Relaxed structures from a DFT study of In on Ga's site at the threading screw (c-type) dislocation in GaN (P63mc)

They can include metastable forms and reference structures, such as a clean host or a free molecule. Learned potentials proposed many of the starting structures, and made any amorphous part.

The defect in the dipole's cell (Ga335InN336, charge -2), relaxed in r2SCAN:
672
Lattice="17.5781 -19.2567 2.5678 20.6375 19.2567 -2.5087 0 0 10.3674" pbc="T T T"
N 15.396 13.306 -1.403
N 16.968 10.541 -1.342
N 23.318 10.561 -1.297
N 24.909 13.322 -1.284
N 20.144 10.551 -1.241
N 18.567 13.308 -1.193
N 21.74 13.319 -1.158
N 23.321 16.086 -0.986
Ga 13.746 8.72 -0.92
Ga 26.521 8.716 -0.874
N 20.16 16.075 -0.95
Ga 15.348 11.469 -0.808
Ga 15.336 5.963 -0.657
Ga 24.913 5.977 -0.667
Ga 16.937 8.713 -0.684
Ga 23.327 8.723 -0.66
Ga 24.932 11.468 -0.723
Ga 20.133 8.717 -0.594
Ga 18.541 11.46 -0.62
Ga 21.737 11.467 -0.593
Ga 16.952 14.21 -0.582
Ga 18.531 5.97 -0.506
Ga 21.724 5.975 -0.507
Ga 20.144 14.209 -0.461
Ga 23.336 14.216 -0.504
Ga 16.938 3.22 -0.324
Ga 20.125 3.227 -0.276
Ga 23.307 3.231 -0.343
N 4.265 3.247 -0.248
Ga 18.564 16.957 -0.247
Ga 21.735 16.962 -0.222
Ga 12.193 0.466 0.026
Ga 15.369 0.47 -0.005
Ga 18.542 0.471 0.004
Ga 21.702 0.479 0.007
Ga 24.848 0.483 -0.014
N 32.799 3.146 0.028
N 7.503 3.24 0.061
N 9.269 0.394 0.237
Ga 2.649 2.291 0.236
Ga 23.366 -2.264 0.364
Ga 5.84 2.292 0.356
Ga 34.447 2.253 0.394
N 28.279 -3.118 0.459
Ga 13.818 -2.287 0.486
N 31.211 5.929 0.502
N 9.053 5.964 0.502
Ga 26.56 -2.237 0.585
In 30.989 1.775 0.702
N 29.389 3.213 0.725
N 10.618 8.723 0.691
Ga 24.974 -5.01 0.767
N 8.954 -3.155 0.784
N 10.738 3.227 0.81
N 29.658 8.719 0.753
N 7.438 -5.936 0.93
Ga 12.242 -5.034 0.916
Ga 10.636 -2.249 0.945
Ga 9.054 2.393 0.876
Ga 32.841 4.933 0.855
Ga 7.398 5.043 0.874
N 12.216 5.961 0.972
N 28.043 5.979 0.955
N 13.787 8.717 1.036
Ga 26.573 -7.753 1.07
N 31.467 -3.163 1.122
Ga 8.987 7.797 1.147
N 26.479 8.737 1.082
N 15.387 11.462 1.146
Ga 10.651 -7.788 1.153
Ga 28.17 -4.938 1.161
N 24.902 11.497 1.232
N 5.832 -3.172 1.323
N 26.354 3.272 1.348
N 15.359 5.935 1.3
N 24.856 5.996 1.285
N 16.955 8.701 1.27
N 23.297 8.737 1.293
N 18.554 11.468 1.333
Ga 29.741 -7.755 1.434
Ga 9.068 -4.996 1.372
N 13.787 3.148 1.442
Ga 10.581 5.038 1.392
Ga 29.677 4.986 1.36
N 18.532 5.945 1.448
N 21.703 5.96 1.446
N 20.128 8.714 1.358
N 21.725 11.485 1.36
N 16.987 14.226 1.371
Ga 7.483 -7.785 1.51
N 34.584 -3.18 1.509
Ga 29.94 -2.034 1.523
Ga 12.16 7.807 1.534
N 20.15 14.236 1.492
N 23.321 14.251 1.451
N 27.629 0.522 1.618
N 16.947 3.176 1.633
N 23.262 3.202 1.61
Ga 28.109 7.797 1.566
Ga 13.749 10.563 1.637
Ga 31.345 -5.004 1.664
N 7.177 -0.377 1.668
N 20.112 3.19 1.678
Ga 26.524 10.561 1.728
N 18.574 16.994 1.707
N 21.737 17.001 1.732
Ga 5.887 -5.04 1.793
N 4.197 -0.394 1.81
N 33.14 -0.351 1.835
Ga 26.483 5.095 1.831
Ga 15.338 7.799 1.838
Ga 15.358 13.289 1.825
Ga 7.41 -2.258 1.897
N 1.085 -0.414 1.854
N 36.194 -0.417 1.911
N 24.769 0.417 1.934
Ga 27.934 2.292 1.885
Ga 13.743 5.04 1.87
Ga 24.914 7.827 1.86
Ga 16.943 10.544 1.888
Ga 23.331 10.565 1.934
Ga 24.937 13.314 1.945
N 30.272 -0.189 1.955
N 12.242 0.297 1.981
N 15.389 0.401 1.95
N 18.539 0.423 1.959
N 21.676 0.43 1.961
Ga 18.534 7.801 1.998
Ga 21.728 7.81 2.005
Ga 20.138 10.551 1.989
Ga 18.547 13.291 2.035
Ga 32.983 -2.255 2.128
Ga 12.222 2.226 2.058
Ga 16.936 5.052 2.099
Ga 23.315 5.066 2.085
Ga 21.74 13.303 2.072
Ga 4.27 -2.283 2.194
N 2.646 2.354 2.192
Ga 20.127 5.058 2.164
Ga 23.339 16.054 2.242
N 15.418 -16.041 2.318
N 18.632 -16.021 2.256
N 16.994 -2.339 2.279
N 20.173 -2.331 2.257
N 23.357 -2.335 2.324
Ga 8.814 0.348 2.31
Ga 15.365 2.294 2.321
Ga 24.877 2.311 2.258
N 5.821 2.382 2.306
Ga 20.145 16.041 2.28
N 13.826 -2.362 2.438
Ga 18.538 2.304 2.397
Ga 21.711 2.31 2.39
N 34.489 2.365 2.362
N 17.005 -13.296 2.512
N 20.219 -13.283 2.515
N 18.596 -5.079 2.485
N 21.79 -5.074 2.526
N 18.606 -10.554 2.612
N 17.002 -7.822 2.636
N 20.203 -7.813 2.617
N 15.408 -5.087 2.589
N 26.574 -2.34 2.556
Ga 2.641 0.465 2.595
Ga 5.738 0.476 2.59
N 13.778 -13.318 2.673
N 23.431 -13.281 2.692
N 15.396 -10.567 2.695
N 21.814 -10.545 2.685
N 23.405 -7.803 2.75
N 24.987 -5.059 2.722
Ga 16.976 -0.454 2.701
Ga 20.127 -0.448 2.7
Ga 23.261 -0.441 2.718
Ga 26.418 -0.399 2.689
Ga 34.647 0.464 2.687
Ga 37.733 0.459 2.671
Ga 17.031 -16.976 2.807
N 13.806 -7.829 2.805
Ga 13.832 -0.459 2.757
N 8.971 2.275 2.832
N 31.256 2.443 2.817
N 7.429 5.068 2.828
N 32.862 5.105 2.815
N 12.193 -10.559 2.925
N 25.016 -10.54 2.914
N 12.229 -5.098 2.868
N 10.68 -2.423 2.905
Ga 31.746 0.556 2.893
N 26.599 -7.785 3.025
Ga 18.595 -3.208 2.977
Ga 21.772 -3.199 3.005
Ga 4.219 3.219 2.979
Ga 15.412 -14.243 3.134
Ga 18.612 -14.222 3.065
Ga 21.8 -14.214 3.15
N 10.611 -7.782 3.11
N 28.189 -5.039 3.117
Ga 15.431 -3.217 3.07
Ga 10.716 -0.537 3.114
N 9.034 7.779 3.105
Ga 17.012 -11.481 3.245
Ga 20.202 -11.465 3.243
Ga 17.017 -5.971 3.207
Ga 20.196 -5.957 3.181
Ga 24.962 -3.166 3.16
Ga 15.423 -8.737 3.35
Ga 18.608 -8.719 3.26
Ga 21.794 -8.705 3.322
Ga 23.38 -5.941 3.302
N 9.015 -4.998 3.333
Ga 7.386 3.189 3.274
Ga 32.895 3.238 3.259
N 29.631 5.034 3.313
Ga 13.817 -11.503 3.4
Ga 23.387 -11.457 3.402
N 29.783 -7.771 3.391
Ga 13.847 -5.989 3.391
Ga 12.299 -3.249 3.37
N 29.87 -2.43 3.432
N 10.627 4.981 3.354
Ga 24.976 -8.695 3.531
N 7.439 -7.761 3.467
N 12.202 7.766 3.492
N 28.066 7.794 3.523
Ga 12.235 -8.73 3.582
Ga 26.554 -5.926 3.583
N 31.411 -5.048 3.614
Ga 28.158 -3.178 3.629
N 13.789 10.543 3.594
Ga 10.644 -11.509 3.699
Ga 10.656 -5.949 3.736
Ga 8.982 5.941 3.727
Ga 31.287 5.927 3.722
N 26.491 10.562 3.684
N 5.855 -4.984 3.752
Ga 29.741 -0.531 3.824
N 27.946 2.314 3.83
N 13.789 4.995 3.828
N 26.443 5.072 3.789
N 15.37 7.775 3.794
N 24.887 7.815 3.814
N 16.965 10.543 3.842
N 15.385 13.31 3.778
Ga 9.066 -8.714 3.915
Ga 28.15 -8.686 3.858
N 7.44 -2.173 3.856
Ga 29.667 3.17 3.881
Ga 10.573 8.722 3.918
N 20.143 10.553 3.942
N 23.315 10.566 3.888
N 24.907 13.325 3.9
Ga 29.739 -5.924 4.009
Ga 9.085 -3.174 3.99
N 12.237 2.182 4.004
Ga 10.565 3.15 4.004
N 23.29 5.046 4.041
N 18.545 7.786 3.951
N 21.719 7.799 3.959
Ga 29.703 8.703 3.979
N 18.563 13.308 3.988
N 21.735 13.322 4.026
N 33.005 -2.255 4.076
N 16.954 5.019 4.054
N 20.124 5.032 4.118
Ga 7.484 -5.942 4.157
N 4.273 -2.234 4.15
N 24.849 2.287 4.218
Ga 12.151 5.949 4.2
Ga 28.109 5.953 4.178
N 20.143 16.078 4.234
N 23.313 16.089 4.198
Ga 31.357 -3.233 4.343
N 15.369 2.251 4.275
N 21.702 2.276 4.346
Ga 13.746 8.719 4.263
Ga 26.523 8.718 4.31
N 18.538 2.268 4.352
Ga 15.344 11.47 4.375
Ga 5.909 -3.182 4.549
N 2.677 0.505 4.546
N 5.868 0.539 4.522
Ga 15.336 5.963 4.527
Ga 24.91 5.992 4.519
Ga 16.936 8.714 4.5
Ga 23.325 8.728 4.526
Ga 24.931 11.47 4.461
N 34.564 0.49 4.642
N 37.722 0.496 4.624
Ga 26.481 3.267 4.571
Ga 20.132 8.719 4.589
Ga 18.539 11.46 4.563
Ga 21.734 11.469 4.591
Ga 16.947 14.204 4.598
Ga 34.534 -3.225 4.725
N 13.766 -0.51 4.713
N 16.955 -0.493 4.656
N 20.126 -0.485 4.654
N 23.274 -0.485 4.671
N 26.378 -0.477 4.664
Ga 13.735 3.21 4.665
Ga 18.532 5.97 4.677
Ga 21.724 5.978 4.676
Ga 20.139 14.21 4.723
Ga 23.333 14.217 4.68
N 17.043 -16.911 4.766
N 31.377 0.414 4.792
Ga 28.011 0.512 4.82
Ga 23.31 3.239 4.836
N 18.58 -3.232 4.932
Ga 7.518 -0.406 4.909
N 4.267 3.247 4.936
Ga 16.94 3.22 4.86
Ga 20.128 3.227 4.907
Ga 18.537 16.95 4.938
N 18.62 -14.169 5.02
N 15.381 -3.238 5.026
N 21.781 -3.227 4.962
Ga 4.28 -0.451 5.046
Ga 21.723 16.961 4.962
N 15.423 -14.169 5.091
N 21.813 -14.161 5.104
N 20.2 -5.967 5.135
N 24.992 -3.218 5.122
Ga 1.09 -0.463 5.089
Ga 32.971 -0.519 5.119
N 10.467 -0.406 5.093
Ga 24.859 0.513 5.145
N 17.012 -11.44 5.199
N 20.214 -11.434 5.197
N 18.607 -8.705 5.213
N 16.997 -5.973 5.161
Ga 36.135 -0.475 5.152
Ga 12.194 0.466 5.21
Ga 15.371 0.471 5.18
Ga 18.547 0.473 5.19
Ga 21.712 0.483 5.196
N 7.505 3.24 5.245
N 32.865 3.234 5.224
N 15.404 -8.709 5.304
N 21.812 -8.701 5.276
N 13.792 -5.972 5.347
N 23.409 -5.961 5.259
N 12.164 -3.213 5.334
N 13.81 -11.44 5.355
N 23.415 -11.441 5.357
N 9.268 0.393 5.422
Ga 2.652 2.291 5.421
Ga 15.445 -16.048 5.542
Ga 18.625 -16.044 5.485
N 12.198 -8.712 5.539
N 25.016 -8.707 5.488
N 26.615 -5.944 5.545
Ga 16.995 -2.286 5.508
Ga 20.179 -2.28 5.485
Ga 5.841 2.291 5.541
N 28.249 -3.162 5.607
Ga 23.367 -2.262 5.552
Ga 34.49 2.266 5.581
Ga 17.021 -13.301 5.741
Ga 20.203 -13.291 5.744
N 10.607 -11.471 5.657
N 10.592 -5.945 5.696
Ga 18.602 -5.037 5.715
Ga 13.819 -2.286 5.67
Ga 26.557 -2.229 5.741
N 9.054 5.963 5.686
N 31.238 5.951 5.685
Ga 18.609 -10.544 5.842
N 28.198 -8.711 5.817
Ga 20.201 -7.786 5.847
Ga 15.419 -5.045 5.818
Ga 21.789 -5.026 5.757
Ga 31.296 2.234 5.838
N 29.603 3.188 5.849
Ga 13.838 -13.301 5.893
Ga 23.384 -13.291 5.919
Ga 15.424 -10.553 5.924
Ga 21.795 -10.536 5.914
N 9.022 -8.708 5.872
Ga 17.015 -7.796 5.866
N 10.619 8.719 5.875
N 29.659 8.718 5.937
Ga 13.829 -7.803 6.034
Ga 23.389 -7.776 5.979
N 29.791 -5.936 5.968
Ga 24.974 -5.003 5.952
N 8.953 -3.153 5.969
N 10.739 3.226 5.995
Ga 24.981 -10.537 6.141
N 7.437 -5.933 6.114
Ga 12.242 -5.032 6.099
Ga 10.636 -2.248 6.129
Ga 9.055 2.392 6.06
Ga 7.399 5.043 6.058
Ga 32.883 5.004 6.067
N 28.068 5.95 6.136
Ga 12.236 -10.561 6.151
N 12.218 5.958 6.156
N 13.789 8.71 6.219
Ga 10.651 -7.784 6.337
Ga 26.568 -7.76 6.253
Ga 28.146 -4.967 6.34
N 31.392 -3.153 6.284
Ga 8.987 7.796 6.331
N 26.488 8.723 6.265
N 15.394 11.448 6.329
N 24.907 11.49 6.416
N 5.828 -3.17 6.508
N 26.478 3.171 6.524
Ga 29.714 4.98 6.516
N 15.363 5.931 6.484
N 24.893 5.954 6.474
N 16.96 8.694 6.454
N 20.136 8.705 6.543
N 23.311 8.72 6.479
N 18.562 11.457 6.516
N 21.732 11.477 6.544
Ga 29.738 -7.761 6.616
Ga 9.068 -4.994 6.556
N 13.791 3.147 6.626
Ga 10.582 5.037 6.576
N 18.54 5.939 6.632
N 21.718 5.948 6.631
N 17.002 14.204 6.551
N 23.325 14.248 6.634
Ga 7.482 -7.783 6.694
N 34.554 -3.186 6.68
Ga 29.723 -2.204 6.655
Ga 12.161 7.804 6.718
Ga 28.116 7.779 6.745
N 20.157 14.23 6.676
Ga 31.328 -5.008 6.838
N 28.22 0.342 6.81
N 16.956 3.173 6.817
N 23.313 3.182 6.794
Ga 13.754 10.555 6.822
N 7.174 -0.376 6.853
N 20.133 3.183 6.863
Ga 26.527 10.551 6.911
N 18.585 16.985 6.89
N 21.743 16.999 6.915
Ga 5.886 -5.038 6.977
N 1.058 -0.413 7.041
N 4.187 -0.393 6.995
Ga 28.134 2.275 7.007
Ga 26.525 5.038 7.014
Ga 15.341 7.795 7.022
Ga 24.929 7.801 7.043
Ga 15.373 13.271 7.01
Ga 7.407 -2.257 7.081
N 32.969 -0.421 7.053
N 36.119 -0.421 7.103
N 15.399 0.4 7.135
N 18.565 0.421 7.144
N 21.744 0.426 7.149
N 24.941 0.411 7.102
Ga 13.745 5.039 7.054
Ga 16.949 10.536 7.072
Ga 23.338 10.554 7.117
Ga 24.94 13.309 7.128
N 29.501 -0.314 7.19
N 12.246 0.296 7.165
Ga 12.225 2.226 7.243
Ga 18.539 7.796 7.182
Ga 21.736 7.801 7.19
Ga 20.144 10.543 7.173
Ga 18.559 13.278 7.22
Ga 32.93 -2.322 7.319
Ga 16.94 5.049 7.283
Ga 20.136 5.053 7.348
Ga 23.331 5.052 7.271
Ga 21.747 13.297 7.255
N 18.638 -16.017 7.44
Ga 4.265 -2.283 7.378
N 20.19 -2.328 7.44
N 2.639 2.353 7.376
Ga 23.343 16.052 7.425
N 15.436 -16.022 7.499
N 17.002 -2.338 7.463
N 23.395 -2.328 7.509
Ga 8.812 0.348 7.495
Ga 15.37 2.293 7.505
Ga 24.935 2.304 7.46
N 34.473 2.333 7.535
N 5.818 2.382 7.49
Ga 20.155 16.037 7.463
N 13.829 -2.361 7.621
Ga 18.55 2.303 7.582
Ga 21.739 2.308 7.577
N 17.015 -13.288 7.696
N 20.223 -13.28 7.699
N 18.602 -5.074 7.668
N 21.799 -5.065 7.711
N 26.642 -2.374 7.711
N 18.611 -10.549 7.796
N 17.006 -7.817 7.819
N 20.207 -7.808 7.801
N 15.411 -5.085 7.772
Ga 2.624 0.463 7.778
Ga 5.732 0.476 7.773
Ga 31.38 0.465 7.766
N 31.255 2.354 7.833
N 13.803 -13.292 7.853
N 23.432 -13.281 7.876
N 15.406 -10.557 7.879
N 21.817 -10.542 7.869
N 23.409 -7.799 7.933
N 24.999 -5.052 7.906
Ga 13.838 -0.459 7.94
Ga 16.991 -0.453 7.884
Ga 20.165 -0.446 7.882
Ga 23.356 -0.433 7.9
Ga 26.559 -0.445 7.87
Ga 34.526 0.435 7.869
Ga 37.687 0.452 7.852
Ga 17.041 -16.971 7.993
N 13.809 -7.824 7.988
N 8.969 2.275 8.015
N 7.428 5.069 8.011
N 32.845 5.051 8.019
N 12.2 -10.55 8.109
N 25.017 -10.541 8.097
N 12.23 -5.096 8.052
N 10.681 -2.423 8.088
N 26.599 -7.791 8.209
Ga 18.606 -3.203 8.16
Ga 21.795 -3.188 8.19
Ga 4.214 3.217 8.163
Ga 15.426 -14.231 8.322
Ga 18.617 -14.219 8.251
Ga 21.802 -14.214 8.334
N 10.611 -7.781 8.294
N 28.197 -5.067 8.302
Ga 15.436 -3.215 8.253
Ga 10.718 -0.536 8.296
N 9.034 7.781 8.289
Ga 17.018 -11.475 8.43
Ga 20.205 -11.462 8.428
Ga 18.612 -8.714 8.444
Ga 17.022 -5.966 8.391
Ga 20.203 -5.951 8.364
Ga 25.004 -3.155 8.353
Ga 15.428 -8.73 8.534
Ga 21.796 -8.701 8.506
Ga 23.388 -5.934 8.486
N 9.016 -4.998 8.517
Ga 7.384 3.189 8.457
Ga 32.86 3.151 8.454
N 10.626 4.982 8.538
N 29.622 5.014 8.486
Ga 13.829 -11.484 8.586
Ga 23.388 -11.457 8.586
N 29.787 -7.786 8.574
Ga 13.85 -5.985 8.574
Ga 12.301 -3.248 8.554
N 29.924 -2.515 8.6
Ga 24.976 -8.697 8.716
N 7.439 -7.764 8.651
N 12.202 7.767 8.676
N 28.065 7.787 8.702
Ga 12.237 -8.724 8.766
Ga 26.556 -5.935 8.774
N 31.426 -5.08 8.791
N 13.79 10.545 8.779
Ga 10.649 -11.494 8.885
Ga 10.657 -5.948 8.92
N 5.856 -4.986 8.935
Ga 28.189 -3.23 8.867
Ga 8.981 5.942 8.911
Ga 31.282 5.909 8.912
N 26.492 10.558 8.866
Ga 28.151 -8.692 9.043
N 7.441 -2.174 9.039
N 27.92 2.217 8.953
N 13.788 4.995 9.012
N 26.448 5.036 8.967
N 15.37 7.775 8.978
N 24.891 7.802 8.996
Ga 9.066 -8.715 9.099
Ga 29.546 3.209 9.141
N 18.546 7.785 9.135
N 21.72 7.795 9.142
Ga 10.574 8.724 9.102
Ga 29.752 -5.943 9.196
Ga 9.086 -3.174 9.173
Ga 29.641 -0.726 9.216
N 12.235 2.182 9.187
Ga 10.564 3.15 9.187
N 16.953 5.019 9.237
N 23.29 5.036 9.224
Ga 29.702 8.697 9.164
Ga 7.485 -5.943 9.341
N 33.043 -2.328 9.255
N 4.276 -2.235 9.334
N 20.123 5.031 9.301
N 24.841 2.262 9.408
Ga 12.151 5.949 9.383
Ga 28.095 5.956 9.371
N 15.367 2.251 9.458
N 18.534 2.267 9.535
N 21.696 2.274 9.528
Ga 31.396 -3.283 9.553
N 31.335 0.141 9.647
Ga 5.911 -3.183 9.732
N 2.676 0.504 9.728
N 5.868 0.54 9.705
N 26.281 -0.58 9.779
N 16.951 -0.494 9.838
N 20.117 -0.488 9.832
N 23.254 -0.491 9.842
N 34.546 0.471 9.808
N 37.717 0.492 9.802
Ga 13.733 3.21 9.848
Ga 26.486 3.225 9.77
N 17.031 -16.918 9.948
Ga 34.563 -3.255 9.919
N 13.764 -0.511 9.896
N 18.579 -3.233 10.115
N 21.778 -3.23 10.145
Ga 7.517 -0.405 10.091
N 18.614 -14.174 10.205
N 15.38 -3.24 10.209
Ga 32.963 -0.562 10.224
Ga 4.279 -0.451 10.229
Ga 27.893 0.404 10.174
N 15.412 -14.187 10.278
N 21.811 -14.162 10.288
N 16.995 -5.976 10.345
N 20.199 -5.969 10.318
N 24.992 -3.231 10.313
Ga 1.088 -0.463 10.268
Ga 36.127 -0.477 10.325
N 10.467 -0.407 10.275
N 17.008 -11.448 10.383
N 20.211 -11.437 10.381
N 18.605 -8.708 10.397
N 23.408 -5.966 10.442
N 13.803 -11.46 10.542
N 23.415 -11.44 10.541
N 15.401 -8.717 10.489
N 21.811 -8.703 10.46
N 13.791 -5.975 10.531
N 12.163 -3.215 10.517
Ga 15.424 -16.072 10.73
Ga 18.615 -16.051 10.669
N 12.197 -8.719 10.723
N 25.019 -8.704 10.673
N 26.628 -5.935 10.734
Ga 16.993 -2.287 10.691
Ga 20.177 -2.281 10.667
N 10.604 -11.486 10.843
Ga 17.011 -13.31 10.925
Ga 20.199 -13.294 10.928
N 10.592 -5.948 10.88
Ga 18.601 -5.039 10.898
Ga 21.789 -5.028 10.939
Ga 18.605 -10.549 11.026
N 28.201 -8.709 11.001
Ga 17.012 -7.8 11.05
Ga 20.199 -7.788 11.031
Ga 15.418 -5.047 11.002
Ga 13.822 -13.328 11.087
Ga 23.382 -13.291 11.103
Ga 15.417 -10.563 11.109
Ga 21.794 -10.538 11.098
N 9.022 -8.714 11.056
Ga 13.828 -7.807 11.218
Ga 23.388 -7.778 11.163
N 29.804 -5.927 11.155
Ga 12.233 -10.57 11.337
Ga 24.982 -10.536 11.325
